Relaxed structures: Sr2AgO2Br

Films of Sr2AgO2Br with (11-20) faces were cut to different thicknesses. Each has the bulk's composition, and bare surfaces. Indices refer to the conventional cell of the ordered crystal (R-3m). The in-plane lattice was held at the bulk's, and all atoms relaxed.

Sr2AgO2Br (R-3m), relaxed in HSE06 (our DFT code):
{"group": "R-3m", "cell": {"a": 4.005, "c": 30.174}, "sites": [["Ag", "3a", 0, 0, 0], ["Br", "3b", 0, 0, 0.5], ["O", "6c", 0, 0, 0.0675], ["Sr", "6c", 0, 0, 0.2435]]}

Sr2AgO2Br (R-3m), relaxed in PBEsol (our DFT code):
{"group": "R-3m", "cell": {"a": 3.983, "c": 29.532}, "sites": [["Ag", "3a", 0, 0, 0], ["Br", "3b", 0, 0, 0.5], ["O", "6c", 0, 0, 0.0682], ["Sr", "6c", 0, 0, 0.2434]]}

Sr2AgO2Br (R-3m), relaxed in r2SCAN+D3(BJ) (our DFT code):
{"group": "R-3m", "cell": {"a": 3.992, "c": 29.775}, "sites": [["Ag", "3a", 0, 0, 0], ["Br", "3b", 0, 0, 0.5], ["O", "6c", 0, 0, 0.0682], ["Sr", "6c", 0, 0, 0.2432]]}

Sr2AgO2Br (R-3m), relaxed in WC (SIESTA):
{"group": "R-3m", "cell": {"a": 3.991, "c": 29.796}, "sites": [["Ag", "3a", 0, 0, 0], ["Br", "3b", 0, 0, 0.5], ["O", "6c", 0, 0, 0.0683], ["Sr", "6c", 0, 0, 0.2431]]}

The (11-20) surface of Sr2AgO2Br (R-3m), 4.0 Å film, relaxed in HSE06 (our DFT code):
12
Lattice="10.3205 0.0359 0 -1.5778 6.7554 0 0 0 14.9915" pbc="T T F"
Br 5.16 0.018 6.287
Sr 2.508 1.707 6.719
Ag -0.789 3.378 6.707
Sr 6.235 5.084 6.719
O 7.519 3.26 6.754
O 1.224 3.531 6.754
O 2.013 0.154 8.237
O 6.73 6.638 8.237
Ag 0 0 8.285
Sr 7.024 1.707 8.273
Sr 1.719 5.085 8.273
Br 4.371 3.396 8.705

The (11-20) surface of Sr2AgO2Br (R-3m), 4.0 Å film, relaxed in PBEsol (our DFT code):
12
Lattice="10.1089 -0.0003 0 -1.5691 6.7179 0 0 0 14.9915" pbc="T T F"
Br 5.054 0 6.353
Sr 2.44 1.697 6.689
O 7.338 3.164 6.727
Ag -0.785 3.359 6.738
O 1.202 3.553 6.727
Sr 6.099 5.021 6.689
Ag 0 0 8.254
O 1.986 0.194 8.264
Sr 6.884 1.662 8.303
Sr 1.656 5.056 8.303
O 6.554 6.523 8.264
Br 4.27 3.359 8.638

The (11-20) surface of Sr2AgO2Br (R-3m), 4.0 Å film, relaxed in r2SCAN (our DFT code):
12
Lattice="10.2392 0.0125 0 -1.5808 6.7679 0 0 0 14.9915" pbc="T T F"
Br 5.12 0.006 6.321
Sr 2.476 1.708 6.682
O 7.442 3.215 6.741
Ag -0.79 3.384 6.74
O 1.216 3.565 6.741
Sr 6.183 5.073 6.682
Ag 0 0 8.251
O 2.007 0.181 8.25
Sr 6.973 1.689 8.309
Sr 1.685 5.092 8.309
O 6.652 6.599 8.25
Br 4.329 3.39 8.671

The (11-20) surface of Sr2AgO2Br (R-3m), 4.0 Å film, relaxed in r2SCAN+D3(BJ) (our DFT code):
12
Lattice="10.1887 0.013 0 -1.5726 6.7329 0 0 0 14.9915" pbc="T T F"
Br 5.094 0.007 6.317
Sr 2.463 1.703 6.669
O 7.399 3.177 6.729
Ag -0.786 3.366 6.731
O 1.217 3.569 6.729
Sr 6.153 5.043 6.669
Ag 0 0 8.26
O 2.003 0.202 8.263
Sr 6.939 1.676 8.322
Sr 1.677 5.07 8.322
O 6.613 6.544 8.263
Br 4.308 3.373 8.675

The (11-20) surface of Sr2AgO2Br (R-3m), 4.0 Å film, relaxed in WC (SIESTA):
12
Lattice="10.195 0.0147 0 -1.5725 6.7323 0 0 0 14.9915" pbc="T T F"
Br 5.098 0.007 6.346
Sr 2.462 1.718 6.692
O 7.405 3.156 6.694
Ag -0.786 3.366 6.729
O 1.218 3.591 6.694
Sr 6.161 5.029 6.692
Ag 0 0 8.263
O 2.004 0.225 8.297
Sr 6.947 1.663 8.299
Sr 1.675 5.084 8.299
O 6.618 6.522 8.297
Br 4.311 3.374 8.645

The (11-20) surface of Sr2AgO2Br (R-3m), 6.0 Å film, relaxed in HSE06 (our DFT code):
18
Lattice="10.3205 0.0359 0 -1.5778 6.7554 0 0 0 16.983" pbc="T T F"
Br 5.16 0.018 6.244
Sr 2.438 1.653 6.586
Sr 6.305 5.138 6.586
O 7.511 3.297 6.705
Ag -0.789 3.378 6.657
O 1.232 3.494 6.705
Ag 0 0 8.491
O 2.009 0.382 8.491
Sr 7.134 1.818 8.491
Br 4.371 3.396 8.491
Sr 1.609 4.973 8.491
O 6.733 6.409 8.491
O 7.511 3.297 10.278
Ag -0.789 3.378 10.326
O 1.232 3.494 10.278
Sr 2.438 1.653 10.397
Sr 6.305 5.138 10.397
Br 5.16 0.018 10.739

The (11-20) surface of Sr2AgO2Br (R-3m), 6.0 Å film, relaxed in PBEsol (our DFT code):
18
Lattice="10.1089 -0.0003 0 -1.5691 6.7179 0 0 0 16.983" pbc="T T F"
Br 5.054 0 6.314
Sr 2.371 1.656 6.585
Sr 6.169 5.062 6.585
O 7.328 3.197 6.715
O 1.212 3.521 6.715
Ag -0.785 3.359 6.751
Ag 0 0 8.491
O 1.975 0.413 8.491
Sr 6.954 1.726 8.491
Br 4.27 3.359 8.491
Sr 1.586 4.992 8.491
O 6.565 6.304 8.491
Ag -0.785 3.359 10.232
O 7.328 3.197 10.268
O 1.212 3.521 10.268
Sr 2.371 1.656 10.398
Sr 6.169 5.062 10.398
Br 5.054 0 10.669

The (11-20) surface of Sr2AgO2Br (R-3m), 6.0 Å film, relaxed in r2SCAN (our DFT code):
18
Lattice="10.2392 0.0125 0 -1.5808 6.7679 0 0 0 16.983" pbc="T T F"
Br 5.12 0.006 6.28
Sr 2.402 1.667 6.571
Sr 6.256 5.114 6.571
O 7.433 3.244 6.71
Ag -0.79 3.384 6.732
O 1.226 3.537 6.71
Ag 0 0 8.491
O 1.998 0.408 8.491
Sr 7.046 1.756 8.491
Br 4.329 3.39 8.491
Sr 1.612 5.025 8.491
O 6.66 6.372 8.491
O 7.433 3.244 10.273
Ag -0.79 3.384 10.251
O 1.226 3.537 10.273
Sr 2.402 1.667 10.412
Sr 6.256 5.114 10.412
Br 5.12 0.006 10.703

The (11-20) surface of Sr2AgO2Br (R-3m), 6.0 Å film, relaxed in r2SCAN+D3(BJ) (our DFT code):
18
Lattice="10.1887 0.013 0 -1.5726 6.7329 0 0 0 16.983" pbc="T T F"
Br 5.094 0.007 6.279
Sr 2.391 1.662 6.565
Sr 6.225 5.084 6.565
O 7.39 3.208 6.704
Ag -0.786 3.366 6.733
O 1.226 3.537 6.704
Ag 0 0 8.491
O 1.993 0.42 8.491
Sr 7.003 1.735 8.491
Br 4.308 3.373 8.491
Sr 1.614 5.011 8.491
O 6.624 6.326 8.491
O 7.39 3.208 10.279
Ag -0.786 3.366 10.25
O 1.226 3.537 10.279
Sr 2.391 1.662 10.418
Sr 6.225 5.084 10.418
Br 5.094 0.007 10.704

The (11-20) surface of Sr2AgO2Br (R-3m), 6.0 Å film, relaxed in WC (SIESTA):
18
Lattice="10.195 0.0147 0 -1.5725 6.7323 0 0 0 16.983" pbc="T T F"
Br 5.098 0.007 6.305
Sr 2.387 1.684 6.58
Sr 6.236 5.063 6.58
O 7.394 3.18 6.7
O 1.229 3.567 6.7
Ag -0.786 3.366 6.785
Ag 0 0 8.491
O 1.994 0.427 8.491
Sr 6.993 1.716 8.491
Br 4.311 3.374 8.491
Sr 1.629 5.031 8.491
O 6.629 6.32 8.491
Ag -0.786 3.366 10.198
O 7.394 3.18 10.283
O 1.229 3.567 10.283
Sr 2.387 1.684 10.403
Sr 6.236 5.063 10.403
Br 5.098 0.007 10.678

The (11-20) surface of Sr2AgO2Br (R-3m), 8.0 Å film, relaxed in HSE06 (our DFT code):
24
Lattice="10.3205 0.0359 0 -1.5778 6.7554 0 0 0 18.9745" pbc="T T F"
Br 5.16 0.018 6.231
Sr 2.458 1.683 6.619
Sr 6.285 5.108 6.619
O 7.524 3.275 6.737
Ag -0.789 3.378 6.689
O 1.219 3.516 6.737
Sr 7.144 1.746 8.43
Br 4.371 3.396 8.44
Sr 1.599 5.045 8.43
Ag 0 0 8.502
O 2.009 0.41 8.481
O 6.733 6.381 8.481
Br 5.16 0.018 10.534
Sr 2.387 1.667 10.544
O 7.522 3.003 10.493
Ag -0.789 3.378 10.473
O 1.22 3.788 10.493
Sr 6.355 5.124 10.544
O 2.008 0.138 12.237
O 6.735 6.653 12.237
Ag 0 0 12.285
Sr 7.074 1.731 12.355
Sr 1.669 5.061 12.355
Br 4.371 3.396 12.744

The (11-20) surface of Sr2AgO2Br (R-3m), 8.0 Å film, relaxed in PBEsol (our DFT code):
24
Lattice="10.1089 -0.0003 0 -1.5691 6.7179 0 0 0 18.9745" pbc="T T F"
Br 5.054 0 6.318
Sr 2.379 1.664 6.622
Sr 6.161 5.053 6.622
O 7.34 3.186 6.742
O 1.2 3.531 6.742
Ag -0.785 3.359 6.77
Sr 6.974 1.674 8.441
Br 4.27 3.359 8.429
Sr 1.566 5.043 8.441
Ag 0 0 8.548
O 1.978 0.432 8.502
O 6.561 6.286 8.502
Ag -0.785 3.359 10.427
Br 5.054 0 10.546
Sr 2.351 1.684 10.533
O 7.346 2.927 10.472
O 1.194 3.79 10.472
Sr 6.189 5.033 10.533
Ag 0 0 12.204
O 1.984 0.172 12.233
O 6.555 6.545 12.233
Sr 6.945 1.694 12.352
Sr 1.595 5.023 12.352
Br 4.27 3.359 12.657

The (11-20) surface of Sr2AgO2Br (R-3m), 8.0 Å film, relaxed in r2SCAN (our DFT code):
24
Lattice="10.2392 0.0125 0 -1.5808 6.7679 0 0 0 18.9745" pbc="T T F"
Br 5.12 0.006 6.265
Sr 2.412 1.677 6.6
Sr 6.246 5.103 6.6
O 7.446 3.235 6.741
O 1.213 3.546 6.741
Ag -0.79 3.384 6.758
Sr 7.065 1.7 8.438
Br 4.329 3.39 8.428
Sr 1.594 5.08 8.438
Ag 0 0 8.539
O 2.001 0.43 8.491
O 6.657 6.351 8.491
Ag -0.79 3.384 10.435
Br 5.12 0.006 10.547
Sr 2.384 1.696 10.536
O 7.447 2.967 10.483
O 1.211 3.814 10.483
Sr 6.274 5.084 10.536
Ag 0 0 12.216
O 2.003 0.162 12.234
O 6.655 6.619 12.234
Sr 7.036 1.719 12.374
Sr 1.622 5.061 12.374
Br 4.329 3.39 12.709

The (11-20) surface of Sr2AgO2Br (R-3m), 8.0 Å film, relaxed in r2SCAN+D3(BJ) (our DFT code):
24
Lattice="10.1887 0.013 0 -1.5726 6.7329 0 0 0 18.9745" pbc="T T F"
Br 5.094 0.007 6.27
Sr 2.397 1.67 6.595
Sr 6.219 5.076 6.595
O 7.403 3.201 6.735
O 1.213 3.545 6.735
Ag -0.786 3.366 6.765
Sr 7.02 1.681 8.441
Br 4.308 3.373 8.429
Sr 1.597 5.064 8.441
Ag 0 0 8.55
O 1.996 0.44 8.495
O 6.621 6.306 8.495
Ag -0.786 3.366 10.425
Br 5.094 0.007 10.546
Sr 2.383 1.698 10.533
O 7.407 2.94 10.48
O 1.209 3.806 10.48
Sr 6.233 5.048 10.533
Ag 0 0 12.21
O 1.999 0.179 12.24
O 6.617 6.567 12.24
Sr 7.005 1.71 12.38
Sr 1.611 5.036 12.38
Br 4.308 3.373 12.705

The (11-20) surface of Sr2AgO2Br (R-3m), 8.0 Å film, relaxed in WC (SIESTA):
24
Lattice="10.195 0.0147 0 -1.5725 6.7323 0 0 0 18.9745" pbc="T T F"
Br 5.098 0.007 6.31
Sr 2.395 1.685 6.622
Sr 6.228 5.062 6.622
O 7.408 3.176 6.718
O 1.215 3.571 6.718
Ag -0.786 3.366 6.789
Sr 7.019 1.673 8.437
Br 4.311 3.374 8.429
Sr 1.603 5.074 8.437
O 1.999 0.444 8.511
O 6.623 6.303 8.511
Ag 0 0 8.582
Ag -0.786 3.366 10.393
Br 5.098 0.007 10.546
Sr 2.39 1.707 10.537
O 7.409 2.937 10.464
O 1.213 3.81 10.464
Sr 6.233 5.04 10.537
Ag 0 0 12.186
O 2.001 0.205 12.256
O 6.622 6.542 12.256
Sr 7.014 1.696 12.353
Sr 1.608 5.051 12.353
Br 4.311 3.374 12.665
